Relaxed structures: HfTi2N

In HfTi2N, every Ti atom was replaced by Mo or W. Each began in the structure of HfTi2N, and the atoms and the lattice relaxed within its symmetry.

HfTi2N (Cmmm), relaxed in BLYP (VASP):
{"group": "Cmmm", "cell": {"a": 4.637, "b": 8.562, "c": 3.1}, "sites": [["Hf", "2a", 0, 0, 0], ["N", "2b", 0, 0.5, 0], ["Ti", "4j", 0, 0.338, 0.5]]}

HfTi2N (Cmmm), relaxed in r2SCAN-L (VASP):
{"group": "Cmmm", "cell": {"a": 4.6, "b": 8.45, "c": 3.049}, "sites": [["Hf", "2a", 0, 0, 0], ["N", "2b", 0, 0.5, 0], ["Ti", "4j", 0, 0.3373, 0.5]]}

HfTi2N (Cmmm), relaxed in HSE03 (our DFT code):
{"group": "Cmmm", "cell": {"a": 4.619, "b": 8.423, "c": 3.038}, "sites": [["Hf", "2a", 0, 0, 0], ["N", "2b", 0, 0.5, 0], ["Ti", "4j", 0, 0.3393, 0.5]]}

HfMo2N (Cmmm), unstable to distortion according to a learned potential, relaxed in PBEsol (our DFT code):
{"group": "Cmmm", "cell": {"a": 4.484, "b": 8.236, "c": 3.081}, "sites": [["Hf", "2a", 0, 0, 0], ["Mo", "4j", 0, 0.3296, 0.5], ["N", "2b", 0, 0.5, 0]]}

HfMo2N (Cmmm), unstable to distortion according to a learned potential, relaxed in BLYP (VASP):
{"group": "Cmmm", "cell": {"a": 4.544, "b": 8.41, "c": 3.186}, "sites": [["Hf", "2a", 0, 0, 0], ["Mo", "4j", 0, 0.3287, 0.5], ["N", "2b", 0, 0.5, 0]]}

HfMo2N (Cmmm), unstable to distortion according to a learned potential, relaxed in r2SCAN-L (VASP):
{"group": "Cmmm", "cell": {"a": 4.505, "b": 8.302, "c": 3.128}, "sites": [["Hf", "2a", 0, 0, 0], ["Mo", "4j", 0, 0.3284, 0.5], ["N", "2b", 0, 0.5, 0]]}

HfMo2N (Cmmm), unstable to distortion according to a learned potential, relaxed in HSE03 (our DFT code):
{"group": "Cmmm", "cell": {"a": 4.477, "b": 8.222, "c": 3.13}, "sites": [["Hf", "2a", 0, 0, 0], ["Mo", "4j", 0, 0.3295, 0.5], ["N", "2b", 0, 0.5, 0]]}

HfMo2N (Cmmm), unstable to distortion according to a learned potential, relaxed in HSE06 (our DFT code):
{"group": "Cmmm", "cell": {"a": 4.474, "b": 8.21, "c": 3.133}, "sites": [["Hf", "2a", 0, 0, 0], ["Mo", "4j", 0, 0.3294, 0.5], ["N", "2b", 0, 0.5, 0]]}

HfMo2N (Cmmm), unstable to distortion according to a learned potential, relaxed in LDA (SIESTA):
{"group": "Cmmm", "cell": {"a": 4.453, "b": 8.212, "c": 3.052}, "sites": [["Hf", "2a", 0, 0, 0], ["Mo", "4j", 0, 0.3285, 0.5], ["N", "2b", 0, 0.5, 0]]}

HfW2N (Cmmm), unstable to distortion according to a learned potential, relaxed in PBEsol (our DFT code):
{"group": "Cmmm", "cell": {"a": 4.576, "b": 8.207, "c": 3.058}, "sites": [["Hf", "2a", 0, 0, 0], ["N", "2b", 0, 0.5, 0], ["W", "4j", 0, 0.3275, 0.5]]}

HfW2N (Cmmm), unstable to distortion according to a learned potential, relaxed in BLYP (VASP):
{"group": "Cmmm", "cell": {"a": 4.64, "b": 8.339, "c": 3.163}, "sites": [["Hf", "2a", 0, 0, 0], ["N", "2b", 0, 0.5, 0], ["W", "4j", 0, 0.3262, 0.5]]}

HfW2N (Cmmm), unstable to distortion according to a learned potential, relaxed in r2SCAN-L (VASP):
{"group": "Cmmm", "cell": {"a": 4.613, "b": 8.239, "c": 3.1}, "sites": [["Hf", "2a", 0, 0, 0], ["N", "2b", 0, 0.5, 0], ["W", "4j", 0, 0.3262, 0.5]]}

HfW2N (Cmmm), unstable to distortion according to a learned potential, relaxed in HSE03 (our DFT code):
{"group": "Cmmm", "cell": {"a": 4.588, "b": 8.181, "c": 3.101}, "sites": [["Hf", "2a", 0, 0, 0], ["N", "2b", 0, 0.5, 0], ["W", "4j", 0, 0.328, 0.5]]}

HfW2N (Cmmm), unstable to distortion according to a learned potential, relaxed in HSE06 (our DFT code):
{"group": "Cmmm", "cell": {"a": 4.583, "b": 8.16, "c": 3.114}, "sites": [["Hf", "2a", 0, 0, 0], ["N", "2b", 0, 0.5, 0], ["W", "4j", 0, 0.3284, 0.5]]}

HfW2N (Cmmm), unstable to distortion according to a learned potential, relaxed in LDA (SIESTA):
{"group": "Cmmm", "cell": {"a": 4.538, "b": 8.175, "c": 3.029}, "sites": [["Hf", "2a", 0, 0, 0], ["N", "2b", 0, 0.5, 0], ["W", "4j", 0, 0.3264, 0.5]]}

HfMo2N (Cmmm), held on the lattice of HfTi2N, relaxed in r2SCAN (our DFT code):
{"group": "Cmmm", "cell": {"a": 4.601, "b": 8.459, "c": 3.047}, "sites": [["Hf", "2a", 0, 0, 0], ["Mo", "4j", 0, 0.3279, 0.5], ["N", "2b", 0, 0.5, 0]]}

HfMo2N (Cmmm), held on the lattice of HfTi2N, relaxed in PBEsol (our DFT code):
{"group": "Cmmm", "cell": {"a": 4.556, "b": 8.39, "c": 3.028}, "sites": [["Hf", "2a", 0, 0, 0], ["Mo", "4j", 0, 0.3291, 0.5], ["N", "2b", 0, 0.5, 0]]}

HfMo2N (Cmmm), held on the lattice of HfTi2N, relaxed in BLYP (VASP):
{"group": "Cmmm", "cell": {"a": 4.637, "b": 8.562, "c": 3.1}, "sites": [["Hf", "2a", 0, 0, 0], ["Mo", "4j", 0, 0.3275, 0.5], ["N", "2b", 0, 0.5, 0]]}

HfMo2N (Cmmm), held on the lattice of HfTi2N, relaxed in r2SCAN-L (VASP):
{"group": "Cmmm", "cell": {"a": 4.6, "b": 8.45, "c": 3.049}, "sites": [["Hf", "2a", 0, 0, 0], ["Mo", "4j", 0, 0.3272, 0.5], ["N", "2b", 0, 0.5, 0]]}

HfMo2N (Cmmm), held on the lattice of HfTi2N, relaxed in HSE03 (our DFT code):
{"group": "Cmmm", "cell": {"a": 4.62, "b": 8.42, "c": 3.037}, "sites": [["Hf", "2a", 0, 0, 0], ["Mo", "4j", 0, 0.3286, 0.5], ["N", "2b", 0, 0.5, 0]]}

HfMo2N (Cmmm), held on the lattice of HfTi2N, relaxed in HSE06 (our DFT code):
{"group": "Cmmm", "cell": {"a": 4.62, "b": 8.414, "c": 3.036}, "sites": [["Hf", "2a", 0, 0, 0], ["Mo", "4j", 0, 0.3283, 0.5], ["N", "2b", 0, 0.5, 0]]}

HfMo2N (Cmmm), held on the lattice of HfTi2N, relaxed in LDA (SIESTA):
{"group": "Cmmm", "cell": {"a": 4.508, "b": 8.316, "c": 3.0}, "sites": [["Hf", "2a", 0, 0, 0], ["Mo", "4j", 0, 0.3276, 0.5], ["N", "2b", 0, 0.5, 0]]}
